Relaxed point defects in Ag2InAlSe4 (I-4)

Each is one defect in a periodic cell, named by the atoms that it adds and removes. Nearby atoms may have rearranged, and its site needn't be the most stable one. Unless it was free, the lattice is the bulk crystal's, which may come from another functional.

Se in place of one Ag atom (Ag11Al6In6Se25, charge +2, atomic moments summing to 0.7 μB), loosely relaxed in r2SCAN:
48
Lattice="-9.1142 3.0381 -5.7011 -3.0381 9.1142 5.7011 3.0381 9.1142 -5.7011" pbc="T T T"
Ag -6.04 9.042 -8.607
Al -3.018 12.089 -8.56
Ag -6.113 15.206 -8.519
Se -4.503 10.75 -7.266
Se -7.7 7.489 -7.224
Se -7.693 13.541 -7.19
In -5.981 6.139 -5.823
Ag -3.073 9.133 -5.742
Ag -9.105 9.158 -5.691
In -6.069 12.145 -5.708
In -0.111 12.247 -5.648
Ag -3.028 15.23 -5.649
Se 2.59 9.657 -5.294
Se -7.365 4.583 -4.159
Se -4.652 7.679 -4.213
Se 1.362 7.672 -4.216
Se -7.447 10.527 -4.192
Se -1.416 10.521 -4.215
Se -4.643 13.728 -4.205
Se -7.429 16.576 -4.237
Ag -3.04 6.052 -2.852
Al -6.065 9.083 -2.874
Al -6.053 15.155 -2.898
Ag -3.1 18.106 -2.937
Al -0.024 9.155 -2.824
Ag -9.089 12.054 -2.767
Ag -3.054 12.095 -2.84
Se -1.386 13.747 -1.555
Se -1.551 1.675 -1.549
Se -4.703 4.456 -1.536
Se -7.48 7.695 -1.525
Se -1.422 7.703 -1.543
Se -10.743 10.508 -1.469
Se -4.659 10.472 -1.497
Se -7.463 13.754 -1.545
Se -4.679 16.559 -1.5
In -3.051 15.096 -0.122
In -9.105 9.088 -0.05
In -3.022 9.09 -0.019
Ag -6.039 12.141 0.019
Ag -0.026 12.122 0.033
Se -1.614 4.647 1.482
Se -4.376 7.487 1.517
Se -1.608 10.649 1.539
Se -7.706 10.703 1.482
Se -4.392 13.56 1.522
Al -2.948 12.139 2.8
Al -2.982 6.065 2.853

Se in place of one Al atom (Ag12Al5In6Se25, charge +1), relaxed in r2SCAN:
48
Lattice="-9.1142 3.0381 -5.7011 -3.0381 9.1142 5.7011 3.0381 9.1142 -5.7011" pbc="T T T"
Ag -6.135 9.149 -8.508
Ag -6.103 15.195 -8.522
Se -7.691 7.456 -7.199
Se -4.434 10.734 -7.22
Se -7.696 13.541 -7.183
In -6.099 12.081 -5.754
Ag -9.111 3.068 -5.688
In -6.121 6.072 -5.667
Ag -9.113 9.112 -5.681
Ag -3.055 9.111 -5.653
Se -4.565 13.633 -4.265
Se -7.591 16.745 -4.292
Se -7.487 4.462 -4.159
Se -4.691 7.663 -4.19
Se 1.405 7.716 -4.191
Se -7.465 10.533 -4.183
Se -1.352 10.518 -4.222
Al -6.079 3.037 -2.857
Al -6.074 9.1 -2.86
Ag -9.174 12.135 -2.888
Se -6.092 15.165 -2.895
Ag -3.038 6.081 -2.822
Al 0.005 9.11 -2.837
Ag -2.966 12.064 -2.827
Se -1.41 1.664 -1.514
Se -4.646 4.413 -1.514
Se -7.502 7.721 -1.511
Se -1.413 7.717 -1.506
Se -10.773 10.526 -1.526
Se -4.649 10.487 -1.515
Se -1.455 13.822 -1.541
Se -7.573 13.648 -1.412
Se -4.571 16.696 -1.446
In -9.102 9.173 -0.082
In -3.019 3.047 -0.012
Ag -6.058 6.064 -0.02
In -3.029 9.104 -0.019
Ag -0.048 12.182 -0.032
In -3 15.19 0.034
Ag -6.022 12.099 0.064
Se -1.651 4.647 1.511
Se -4.431 7.503 1.482
Se -7.741 10.719 1.502
Se -1.659 10.737 1.481
Se -4.419 13.6 1.517
Al -3.05 6.078 2.819
Ag -6.026 9.155 2.822
Al -3.033 12.155 2.837

Ag in place of one Se atom (Ag13Al6In6Se23, charge +1), relaxed in r2SCAN:
48
Lattice="-9.1142 3.0381 -5.7011 -3.0381 9.1142 5.7011 3.0381 9.1142 -5.7011" pbc="T T T"
Ag -6.07 12.142 -11.377
Al -3.102 12.109 -8.563
Ag -6.152 15.15 -8.558
Ag -6.051 9.101 -8.539
Se -7.689 7.457 -7.21
Se -4.525 10.806 -7.171
Se -7.657 13.509 -7.141
Ag -3.082 9.125 -5.762
In -6.086 6.064 -5.71
Ag -9.072 9.146 -5.698
In 0.045 12.113 -5.676
In -5.878 12.378 -5.49
Se -7.386 10.589 -4.253
Se -7.523 16.582 -4.292
Se -7.476 4.471 -4.191
Se 1.395 7.65 -4.198
Se -4.672 7.669 -4.21
Se -1.327 10.429 -4.241
Ag -4.226 13.985 -4.006
Al -6.088 9.117 -2.91
Ag -9.135 12.091 -2.926
Al -6.219 15.219 -2.852
Ag -3.105 6.062 -2.765
Al 0.056 9.066 -2.788
Ag -3.101 18.296 -2.816
Ag -2.825 11.854 -2.674
Se -7.538 7.722 -1.572
Se -1.558 13.842 -1.602
Se -4.692 16.538 -1.582
Se -1.415 1.629 -1.507
Se -4.664 4.317 -1.487
Se -1.449 7.714 -1.49
Se -10.768 10.491 -1.53
Se -4.707 10.505 -1.495
Se -7.535 13.749 -1.542
Ag -5.763 6.303 -0.313
Ag -0.116 12.134 -0.132
In -9.135 9.116 -0.045
In -3.044 9.133 -0.004
Ag -6.107 12.17 0.04
In -3.111 15.196 0.039
Se -1.653 4.672 1.484
Se -4.468 7.551 1.538
Se -7.775 10.717 1.482
Se -1.663 10.736 1.501
Se -4.472 13.582 1.544
Al -3.059 6.073 2.808
Al -3.05 12.151 2.853

Ag in place of one Se atom (Ag13Al6In6Se23, charge +3), relaxed in r2SCAN:
48
Lattice="-9.1142 3.0381 -5.7011 -3.0381 9.1142 5.7011 3.0381 9.1142 -5.7011" pbc="T T T"
Ag -5.971 9.231 -8.481
Se -7.655 13.473 -7.322
Se -7.664 7.585 -7.206
Se -4.198 10.67 -7.135
In -6.458 11.445 -6.34
Ag -2.915 8.611 -5.898
Ag -9.054 21.1 -5.768
In 0.024 12.067 -5.725
In -6.35 6.114 -5.538
Se -1.434 10.351 -4.418
Se -7.551 10.363 -4.284
Se -7.53 16.648 -4.296
Se -4.664 7.613 -4.24
Se 1.42 7.644 -4.203
Se -7.65 4.419 -4.129
Al -0.028 9.098 -2.971
Al -6.098 3.083 -2.921
Al -6.008 9.062 -2.934
Ag -9.108 6.214 -2.802
Ag -3.131 6.124 -2.657
Ag -2.377 11.881 -2.598
Ag -6.836 11.907 -2.385
Ag -9.458 12.754 -2.409
Al -6.474 15.918 -2.349
Se -4.307 16.58 -1.826
Se -4.492 10.525 -1.705
Se -10.6 10.52 -1.627
Se -1.274 1.69 -1.465
Se -4.645 4.321 -1.502
Se -7.418 7.742 -1.499
Se -1.438 7.795 -1.524
Se -1.363 13.917 -1.501
Se -7.386 14.089 -1.177
Ag -5.456 6.451 -0.402
Ag 0.026 12.089 -0.205
Ag -0.281 5.942 -0.107
In -9.08 9.131 -0.046
In -3.043 15.164 0.021
In -2.949 9.194 0.05
Ag -5.648 11.86 0.191
Se -7.771 10.869 1.34
Se -1.741 4.587 1.54
Se -1.649 10.951 1.453
Se -4.407 7.685 1.566
Se -4.502 13.703 1.576
Ag -6.009 9.561 2.704
Al -3.024 6.161 2.786
Al -3.053 12.292 2.858

Ag in place of one Se atom (Ag13Al6In6Se23, charge -1), relaxed in r2SCAN:
48
Lattice="-9.1142 3.0381 -5.7011 -3.0381 9.1142 5.7011 3.0381 9.1142 -5.7011" pbc="T T T"
Ag -6.07 12.157 -11.378
Ag -6.186 8.845 -8.773
Al -3.058 12.026 -8.659
Ag -6.22 15.055 -8.464
Se -4.547 10.582 -7.572
Se -7.768 7.461 -7.184
Se -7.7 13.394 -7.089
In -6.091 6.061 -5.741
In -0.004 12.124 -5.683
Ag -3.365 9.373 -5.615
In -5.612 12.173 -5.646
Se -7.413 10.535 -4.275
Se -7.367 16.531 -4.266
Se -7.458 4.474 -4.185
Se -4.733 7.655 -4.167
Se 1.386 7.68 -4.18
Se -1.372 10.473 -4.211
Ag -4.308 13.818 -3.978
Al -6.169 9.094 -2.897
Ag -8.993 12.153 -2.907
Ag -3.118 6.003 -2.802
Al 0.018 9.094 -2.794
Al -5.79 15.35 -2.783
Ag -3.141 18.24 -2.813
Ag -2.784 11.905 -2.57
Se -7.476 13.963 -1.616
Se -1.443 1.643 -1.52
Se -4.721 4.303 -1.5
Se -7.569 7.684 -1.543
Se -1.495 7.7 -1.517
Se -10.716 10.54 -1.547
Se -4.717 10.476 -1.505
Se -1.474 13.882 -1.476
Se -4.748 16.882 -1.236
Ag -5.906 6.213 -0.182
Ag -0.005 12.147 -0.075
Ag -6.083 12.319 -0.145
In -9.136 9.12 -0.018
In -3.055 9.128 0.005
In -3.128 15.303 -0.005
Ag -0.043 6.114 0.056
Se -7.646 10.761 1.358
Se -1.682 4.632 1.536
Se -4.455 7.533 1.546
Se -1.662 10.738 1.508
Se -4.443 13.598 1.491
Al -3.07 12.155 2.835
Al -3.045 6.092 2.854

Ag in place of one Se atom (Ag13Al6In6Se23, charge -3), relaxed in r2SCAN:
48
Lattice="-9.1142 3.0381 -5.7011 -3.0381 9.1142 5.7011 3.0381 9.1142 -5.7011" pbc="T T T"
Al -3.064 11.999 -8.704
Ag -6.318 15.225 -8.659
Ag -6.14 8.888 -8.571
Se -4.534 10.715 -7.386
Se -7.636 13.49 -7.214
Se -7.86 7.581 -7.016
Ag -3.552 14.751 -6.324
In -6.225 18.164 -5.755
In -5.446 12.704 -5.683
Ag -8.878 15.217 -5.684
In -6.173 6.131 -5.648
Ag -3.252 9.408 -5.55
Ag -9.038 9.623 -5.566
Se -7.535 4.425 -4.211
Se 1.509 7.678 -4.241
Se -1.309 10.624 -4.202
Se -7.149 10.864 -4.24
Se -4.772 7.738 -4.146
Se -7.292 16.522 -4.052
Ag -3.995 14.046 -3.703
Ag -2.958 6.163 -2.955
Ag -9.137 12.121 -2.997
Al -0.255 15.131 -3.019
Al 0.098 9.119 -2.904
Ag -3.139 18.061 -2.919
Al -6.085 9.273 -2.827
Al -5.864 15.084 -2.538
Ag -2.885 11.787 -2.37
Se -4.604 4.335 -1.788
Se -1.466 1.626 -1.675
Se -7.653 7.804 -1.699
Se -1.398 7.815 -1.664
Se -10.847 10.418 -1.686
Se -1.38 13.736 -1.394
Se -7.612 13.858 -1.409
Se -4.602 10.239 -1.247
Se -4.757 16.79 -1.157
Ag -6.011 12.168 -0.173
In -3.037 3.053 -0.138
In -3.034 15.246 -0.009
In -2.878 8.655 0.596
Se -1.722 4.78 1.308
Se -7.728 10.658 1.322
Se -5.152 6.855 1.455
Se -1.531 10.952 1.547
Se -4.395 13.574 1.46
Al -2.972 12.228 2.858
Ag -3.029 9.125 5.548

Ag in place of one Se atom (Ag13Al6In6Se23, charge +2, atomic moments summing to 0.6 μB), loosely relaxed in r2SCAN:
48
Lattice="-9.1142 3.0381 -5.7011 -3.0381 9.1142 5.7011 3.0381 9.1142 -5.7011" pbc="T T T"
Ag -5.904 9.124 -8.567
Se -7.677 13.507 -7.299
Se -7.642 7.545 -7.184
Se -4.206 10.687 -7.149
In -6.748 11.126 -6.55
Ag -2.948 8.666 -5.964
In 0.025 12.084 -5.729
Ag -9.041 21.126 -5.733
In -6.323 6.098 -5.489
Se -1.44 10.356 -4.448
Se -7.502 16.586 -4.381
Se -4.669 7.667 -4.228
Se 1.423 7.654 -4.2
Se -7.623 4.416 -4.085
Se -7.572 10.398 -4.127
Al -0.006 9.168 -2.973
Al -6.08 3.026 -2.905
Al -6.046 9.064 -2.881
Ag -9.151 6.2 -2.769
Ag -3.102 6.198 -2.688
Ag -2.402 11.836 -2.588
Ag -9.46 12.747 -2.409
Al -6.552 16.053 -2.313
Ag -6.867 11.894 -2.233
Se -4.316 16.58 -1.865
Se -4.575 4.324 -1.578
Se -10.621 10.516 -1.601
Se -4.493 10.505 -1.647
Se -1.41 13.933 -1.561
Se -1.282 1.678 -1.465
Se -7.391 7.662 -1.456
Se -1.406 7.823 -1.529
Se -7.387 14.154 -1.18
Ag -5.419 6.377 -0.368
Ag -0.063 12.094 -0.277
Ag -0.178 6.017 -0.087
In -9.052 9.111 -0.074
In -3.04 15.216 -0.004
In -2.928 9.191 0.054
Ag -5.603 11.929 0.237
Se -7.749 10.875 1.29
Se -1.706 4.617 1.5
Se -1.647 10.954 1.465
Se -4.386 7.68 1.565
Se -4.446 13.746 1.603
Ag -6.02 9.552 2.698
Al -3.003 6.154 2.778
Al -3.043 12.284 2.882

Ag in place of one Al atom (Ag13Al5In6Se24, charge -2), relaxed in r2SCAN:
48
Lattice="-9.1142 3.0381 -5.7011 -3.0381 9.1142 5.7011 3.0381 9.1142 -5.7011" pbc="T T T"
Ag -6.053 12.149 -11.36
Ag -6.058 9.004 -8.605
Al -3.041 12.074 -8.558
Ag -6.151 15.229 -8.452
Se -7.679 7.441 -7.156
Se -4.444 10.663 -7.242
Se -7.696 13.51 -7.139
In -6.096 5.95 -5.67
Ag -9.097 9.136 -5.683
In -5.955 12.137 -5.723
In -6.217 18.235 -5.721
Ag -3.035 9.131 -5.59
Se -4.535 13.681 -4.336
Se -7.552 16.631 -4.329
Se -4.752 7.674 -4.19
Se -7.447 10.574 -4.214
Se -1.309 10.554 -4.158
Se -7.521 4.451 -4.066
Se 1.451 7.687 -4.113
Ag -3.017 6.093 -2.926
Al -6.115 9.122 -2.862
Ag -3.079 12.087 -2.919
Al -0.066 15.204 -2.889
Al 0.051 9.114 -2.827
Ag -9.128 12.183 -2.841
Ag -6.017 15.159 -2.8
Ag -2.983 18.236 -2.782
Se -4.593 4.373 -1.59
Se -10.796 10.544 -1.591
Se -1.519 13.844 -1.586
Se -1.364 1.674 -1.505
Se -1.427 7.733 -1.523
Se -7.536 7.78 -1.501
Se -4.678 10.5 -1.504
Se -7.599 13.666 -1.379
Se -4.556 16.744 -1.37
Ag -6.051 6.045 -0.116
Ag -0.073 12.234 -0.085
In -3.019 3.033 -0.022
In -3.046 9.131 -0.024
In -3.018 15.305 -0.006
Ag -6.094 12.131 0.09
Se -4.456 7.509 1.431
Se -1.672 4.673 1.496
Se -7.76 10.647 1.505
Se -1.652 10.747 1.463
Se -4.362 13.592 1.481
Al -3 12.182 2.839

Ag in place of one Al atom (Ag13Al5In6Se24, charge -1, atomic moments summing to 0.8 μB), relaxed in r2SCAN:
48
Lattice="-9.1142 3.0381 -5.7011 -3.0381 9.1142 5.7011 3.0381 9.1142 -5.7011" pbc="T T T"
Ag -6.063 12.154 -11.365
Ag -6.024 9.017 -8.597
Al -3.049 12.087 -8.55
Ag -6.152 15.229 -8.468
Se -7.661 7.448 -7.169
Se -4.443 10.674 -7.218
Se -7.693 13.515 -7.145
Ag -9.082 9.136 -5.688
In -5.978 12.139 -5.71
In -6.162 18.222 -5.73
In -6.11 5.971 -5.643
Ag -3.009 9.111 -5.608
Se -7.573 16.594 -4.362
Se -4.553 13.724 -4.326
Se -4.733 7.679 -4.192
Se -7.453 10.582 -4.195
Se -1.323 10.554 -4.165
Se -7.528 4.447 -4.07
Se 1.455 7.681 -4.112
Ag -3.011 6.086 -2.923
Al -6.099 9.127 -2.867
Ag -3.081 12.118 -2.91
Al 0.043 9.111 -2.822
Ag -9.161 12.176 -2.82
Ag -6.071 15.179 -2.803
Se -4.594 4.378 -1.587
Se -10.787 10.518 -1.554
Se -1.514 13.849 -1.573
Se -1.366 1.674 -1.503
Se -1.424 7.723 -1.523
Se -7.515 7.762 -1.512
Se -4.669 10.516 -1.506
Se -7.624 13.677 -1.383
Se -4.541 16.727 -1.406
Ag -6.036 6.045 -0.122
Ag -0.119 12.203 -0.113
In -3.016 3.036 -0.022
In -3.04 9.119 -0.025
In -3.027 15.298 0.02
Ag -6.111 12.13 0.071
Se -4.45 7.509 1.445
Se -1.66 4.671 1.49
Se -7.759 10.657 1.507
Se -1.65 10.735 1.477
Se -4.374 13.577 1.474
Al -3.081 6.087 2.808
Al -3 12.182 2.847
Ag -6.014 9.136 2.903

Ag in place of one In atom (Ag13Al6In5Se24, charge -2), relaxed in r2SCAN:
48
Lattice="-9.1142 3.0381 -5.7011 -3.0381 9.1142 5.7011 3.0381 9.1142 -5.7011" pbc="T T T"
Ag -6.083 12.163 -11.356
Al -3.041 12.07 -8.58
Ag -6.052 9.12 -8.547
Ag -6.129 15.155 -8.527
Se -4.476 10.785 -7.292
Se -7.704 7.468 -7.211
Se -7.707 13.521 -7.237
Ag -3.147 9.176 -5.765
In -6.063 6.082 -5.717
Ag -6.068 12.145 -5.703
In -0.053 12.159 -5.698
Ag -9.07 15.127 -5.735
In -6.065 18.184 -5.71
Ag -9.081 9.156 -5.638
Ag -3.048 15.127 -5.603
Se -7.429 4.472 -4.203
Se -4.708 7.693 -4.191
Se 1.355 7.701 -4.179
Se -7.453 10.525 -4.164
Se -1.449 10.534 -4.233
Se -4.689 13.746 -4.156
Se -7.445 16.589 -4.197
Al -6.162 9.1 -2.863
Ag -9.076 12.108 -2.86
Ag -3.05 12.187 -2.852
Al -5.994 15.177 -2.882
Ag -3.056 6.092 -2.838
Al -0.011 9.196 -2.848
Al 0 15.186 -2.836
Ag -3.063 18.221 -2.847
Se -1.441 1.664 -1.5
Se -4.667 4.412 -1.541
Se -7.492 7.654 -1.479
Se -1.418 7.732 -1.521
Se -10.738 10.492 -1.477
Se -4.649 10.455 -1.524
Se -7.497 13.835 -1.535
Se -1.41 13.811 -1.475
Se -4.672 16.611 -1.464
Ag -6.031 12.183 -0.066
In -3.026 9.111 -0.014
In -3.033 15.225 -0.015
Se -7.679 10.727 1.425
Se -1.679 4.658 1.488
Se -4.406 7.507 1.518
Se -1.656 10.722 1.524
Se -4.414 13.591 1.5
Al -3.043 12.153 2.849

Ag in place of one In atom (Ag13Al6In5Se24, charge -1, atomic moments summing to 0.7 μB), relaxed in r2SCAN:
48
Lattice="-9.1142 3.0381 -5.7011 -3.0381 9.1142 5.7011 3.0381 9.1142 -5.7011" pbc="T T T"
Ag -6.078 12.169 -11.362
Ag -6.027 9.097 -8.562
Ag -6.146 15.155 -8.524
Se -4.503 10.818 -7.305
Se -7.697 7.479 -7.215
Se -7.699 13.483 -7.23
Ag -3.149 9.209 -5.788
In -6.065 6.096 -5.713
Ag -6.062 12.152 -5.671
In -0.036 12.151 -5.709
Ag -9.062 15.134 -5.747
Ag -9.09 9.141 -5.643
Ag -3.055 15.145 -5.629
Se -7.437 4.487 -4.201
Se -4.695 7.715 -4.202
Se 1.377 7.687 -4.184
Se -7.476 10.539 -4.168
Se -1.435 10.535 -4.218
Se -4.685 13.764 -4.157
Se -7.432 16.579 -4.203
Al -6.07 2.99 -2.893
Al -6.142 9.118 -2.868
Al -0.019 9.14 -2.859
Ag -3.06 12.179 -2.861
Ag -3.067 6.09 -2.847
Ag -9.099 12.108 -2.847
Al -6.014 15.175 -2.841
Al 0.003 15.178 -2.838
Ag -3.049 18.218 -2.849
Se -1.431 1.659 -1.506
Se -4.666 4.418 -1.528
Se -7.496 7.666 -1.5
Se -1.427 7.714 -1.515
Se -10.745 10.485 -1.474
Se -4.646 10.468 -1.517
Se -7.508 13.823 -1.519
Se -1.424 13.79 -1.489
Se -4.667 16.622 -1.458
Ag -6.039 12.176 -0.05
In -9.095 9.083 -0.013
In -3.024 9.11 -0.006
In -3.039 15.21 0.001
Se -7.685 10.721 1.447
Se -1.669 4.64 1.5
Se -4.407 7.495 1.513
Se -1.646 10.726 1.517
Se -4.423 13.586 1.507
Al -3.038 12.156 2.849

Al in place of one Se atom (Ag12Al7In6Se23, charge +1), relaxed in r2SCAN:
48
Lattice="-9.1142 3.0381 -5.7011 -3.0381 9.1142 5.7011 3.0381 9.1142 -5.7011" pbc="T T T"
Ag -6.138 8.856 -8.735
Al -3.087 12.046 -8.628
Ag -6.168 15.095 -8.486
Se -4.541 10.588 -7.453
Se -7.725 7.447 -7.185
Se -7.694 13.454 -7.106
Ag -9.1 3.042 -5.684
In -6.074 6.051 -5.724
In -5.78 12.121 -5.727
In 0.049 12.114 -5.66
Ag -3.264 9.316 -5.578
Se -7.402 10.545 -4.275
Se -7.36 16.503 -4.312
Se -7.463 4.469 -4.187
Se -4.694 7.629 -4.163
Se 1.42 7.674 -4.17
Se -1.351 10.498 -4.175
Al -4.401 13.843 -4.144
Al -6.116 9.088 -2.913
Ag -9.057 12.128 -2.929
Al 0.034 9.071 -2.789
Ag -3.105 18.264 -2.831
Ag -3.13 5.976 -2.742
Ag -2.919 12.061 -2.746
Al -5.939 15.416 -2.69
Se -4.701 10.539 -1.56
Se -7.467 13.89 -1.618
Se -1.433 1.632 -1.509
Se -7.516 7.681 -1.518
Se -1.488 7.699 -1.519
Se -10.725 10.523 -1.538
Se -1.525 13.882 -1.539
Se -4.739 4.282 -1.438
Se -4.68 16.831 -1.274
Ag -5.882 6.167 -0.123
Ag -0.08 12.163 -0.085
Ag -6.092 12.266 -0.082
Ag -0.016 6.113 0.011
In -9.109 9.139 -0.034
In -3.042 9.165 -0.038
In -3.115 15.264 0.077
Se -7.679 10.755 1.414
Se -1.644 4.651 1.525
Se -4.448 7.561 1.534
Se -1.665 10.739 1.505
Se -4.47 13.583 1.533
Al -3.032 6.096 2.823
Al -3.064 12.149 2.856

Al in place of one Se atom (Ag12Al7In6Se23, charge +3), loosely relaxed in r2SCAN:
48
Lattice="-9.1142 3.0381 -5.7011 -3.0381 9.1142 5.7011 3.0381 9.1142 -5.7011" pbc="T T T"
Ag -6.024 9.139 -8.66
Al -3.004 12.05 -8.561
Ag -6.253 15.085 -8.497
Se -7.592 7.508 -7.212
Se -4.379 10.629 -7.231
Se -7.558 13.412 -6.984
Ag -2.834 9.219 -5.579
In 0.086 12.071 -5.618
In -5.518 12.32 -5.621
In -6.331 6.135 -5.445
Se -7.471 16.57 -4.359
Se -4.638 7.666 -4.243
Se 1.368 7.678 -4.178
Se -7.535 4.36 -4.102
Se -7.391 10.59 -4.105
Se -1.35 10.648 -3.987
Ag -3.495 12.472 -3.513
Ag -9.478 12.033 -2.985
Al -6.119 8.943 -2.857
Al -0.077 15.139 -2.895
Al -5.975 12.095 -2.824
Ag -3.18 6.065 -2.664
Al 0.081 9.124 -2.747
Al -6.252 15.66 -2.616
Se -1.71 13.743 -1.772
Se -7.33 13.749 -1.706
Se -4.636 10.471 -1.618
Se -1.347 1.647 -1.472
Se -7.53 7.583 -1.516
Se -1.476 7.769 -1.508
Se -10.829 10.409 -1.477
Se -4.524 16.711 -1.523
Se -4.638 4.246 -1.439
Ag -0.072 12.237 -0.398
Ag -5.623 6.293 -0.313
Ag -0.125 6.013 -0.147
In -9.067 9.121 -0.078
In -3.024 15.16 0.013
Ag -0.017 18.168 0.026
Ag -5.903 12.191 0.086
In -2.829 9.141 0.193
Se -7.7 10.77 1.371
Se -1.623 4.666 1.524
Se -4.427 7.616 1.538
Se -1.561 10.952 1.475
Se -4.443 13.68 1.617
Ag -6.054 9.34 2.79
Al -3.043 12.214 2.901

Al in place of one Se atom (Ag12Al7In6Se23, charge -1), relaxed in r2SCAN:
48
Lattice="-9.1142 3.0381 -5.7011 -3.0381 9.1142 5.7011 3.0381 9.1142 -5.7011" pbc="T T T"
Ag -6.193 9.084 -8.597
Al -3.059 12.076 -8.585
Ag -6.06 15.289 -8.335
Se -4.557 10.74 -7.329
Se -7.766 7.454 -7.209
Se -7.711 13.487 -7.226
Ag -9.059 15.168 -5.725
In -6.07 18.185 -5.719
In -6.204 6.064 -5.636
Ag -3.295 9.24 -5.639
In -6.009 12.204 -5.592
Ag -2.524 14.444 -5.18
Se -1.335 10.448 -4.305
Se -4.795 7.678 -4.159
Se 1.379 7.694 -4.236
Se -7.546 10.442 -4.221
Se -7.508 16.663 -4.186
Se -7.538 4.469 -4.091
Al -4.645 13.791 -4.016
Ag -2.688 12.41 -3.264
Ag -3.005 6.134 -2.95
Al 0.014 9.105 -2.869
Ag -9.051 12.174 -2.889
Ag -3.107 18.195 -2.862
Al -6.174 9.108 -2.807
Al -6.132 15.311 -2.727
Se -4.531 4.349 -1.668
Se -4.583 10.622 -1.745
Se -1.391 1.599 -1.571
Se -1.458 7.75 -1.536
Se -10.676 10.518 -1.531
Se -7.605 13.884 -1.446
Se -1.364 13.889 -1.431
Se -4.749 16.756 -1.351
Se -7.343 7.646 -1.282
In -2.985 2.992 -0.051
In -3.085 9.216 -0.109
Ag -6.046 12.137 -0.149
Ag -0.109 6.038 -0.005
Ag -12.099 12.151 -0.001
In -3.094 15.253 -0.038
Se -4.414 7.548 1.446
Se -7.714 10.743 1.418
Se -4.434 13.563 1.435
Se -1.653 10.731 1.46
Se -1.682 4.611 1.551
Al -3.035 6.138 2.838
Al -3.049 12.146 2.793

Al in place of one Se atom (Ag12Al7In6Se23, charge -3), loosely relaxed in r2SCAN:
48
Lattice="-9.1142 3.0381 -5.7011 -3.0381 9.1142 5.7011 3.0381 9.1142 -5.7011" pbc="T T T"
Ag -6.231 8.99 -8.475
Ag -6.26 15.165 -8.544
Se -4.412 10.661 -7.346
Se -7.495 13.348 -7.142
Se -7.83 7.48 -7.016
Ag -4.017 14.714 -6.376
In -6.061 6.093 -5.683
Ag -8.758 15.132 -5.745
Ag -9.038 9.479 -5.565
In -5.287 12.4 -5.507
Ag -3.15 9.403 -5.403
Se -2.232 15.79 -4.277
Se -7.454 4.43 -4.214
Se 1.488 7.686 -4.216
Se -7.159 10.813 -4.247
Se -4.739 7.71 -4.113
Se -1.197 10.606 -4.118
Se -7.424 16.728 -4.11
Al -4.028 14.082 -3.783
Al -6.023 2.923 -2.957
Ag -3.359 11.83 -3.045
Ag -9.099 12.222 -3.008
Al -0.279 15.123 -2.989
Ag -3.111 18.001 -2.983
Ag -2.967 6.134 -2.801
Al 0.125 9.092 -2.804
Al -6.049 9.271 -2.804
Al -5.907 15.372 -2.745
Se -10.868 10.532 -1.756
Se -1.481 1.611 -1.689
Se -7.717 7.927 -1.711
Se -4.691 4.394 -1.612
Se -1.405 7.822 -1.532
Se -7.471 13.92 -1.529
Se -4.543 10.257 -1.278
Se -1.314 13.716 -1.34
Se -4.704 16.792 -1.16
Ag -5.935 12.209 -0.205
In -3.017 3.051 -0.104
In -9.293 9.226 -0.083
In -2.978 15.204 -0.009
In -3.037 8.684 0.614
Se -7.659 10.716 1.332
Se -1.7 4.743 1.386
Se -1.558 10.921 1.441
Se -4.398 13.611 1.511
Al -2.972 12.176 2.821
Ag -3.038 9.145 5.591

Al in place of one Se atom (Ag12Al7In6Se23, charge +2, atomic moments summing to 0.6 μB), loosely relaxed in r2SCAN:
48
Lattice="-9.1142 3.0381 -5.7011 -3.0381 9.1142 5.7011 3.0381 9.1142 -5.7011" pbc="T T T"
Ag -5.906 9.042 -8.578
Al -2.941 12.005 -8.587
Ag -6.093 15.025 -8.49
Se -7.638 7.468 -7.206
Se -4.398 10.744 -7.196
Se -7.624 13.504 -7.013
In -5.253 12.898 -5.894
Ag -3.137 14.981 -5.896
Ag -2.912 9.299 -5.557
In 0.013 12.013 -5.603
In -6.236 6.114 -5.494
Se -7.411 16.461 -4.281
Se -7.463 4.313 -4.161
Se -4.633 7.681 -4.207
Se 1.462 7.617 -4.123
Se -7.029 10.883 -4.137
Se -1.365 10.618 -3.942
Ag -3.941 13.805 -3.433
Ag -9.213 11.945 -2.992
Al -0.083 15.1 -2.915
Ag -3.037 6.053 -2.786
Al -6.006 9.09 -2.839
Al 0.133 9.136 -2.803
Al -6.064 15.264 -2.709
Al -5.871 12.314 -2.619
Se -1.724 13.751 -1.752
Se -7.51 7.702 -1.594
Se -4.524 10.513 -1.562
Se -1.43 1.592 -1.508
Se -4.569 4.298 -1.523
Se -1.439 7.794 -1.528
Se -10.809 10.41 -1.545
Se -7.568 13.811 -1.489
Se -4.655 16.654 -1.419
Ag -0.389 5.804 -0.323
Ag -0.167 12.212 -0.194
In -9.133 9.063 -0.065
Ag -6.019 12.129 0.034
In -3.007 15.198 0.039
Ag -0.032 18.166 -0.011
In -2.932 9.08 0.134
Se -4.494 7.388 1.361
Se -7.663 10.616 1.425
Se -1.599 10.77 1.537
Se -4.41 13.576 1.543
Se -1.63 4.565 1.556
Ag -6.015 9.024 2.821
Al -3.045 12.128 2.905
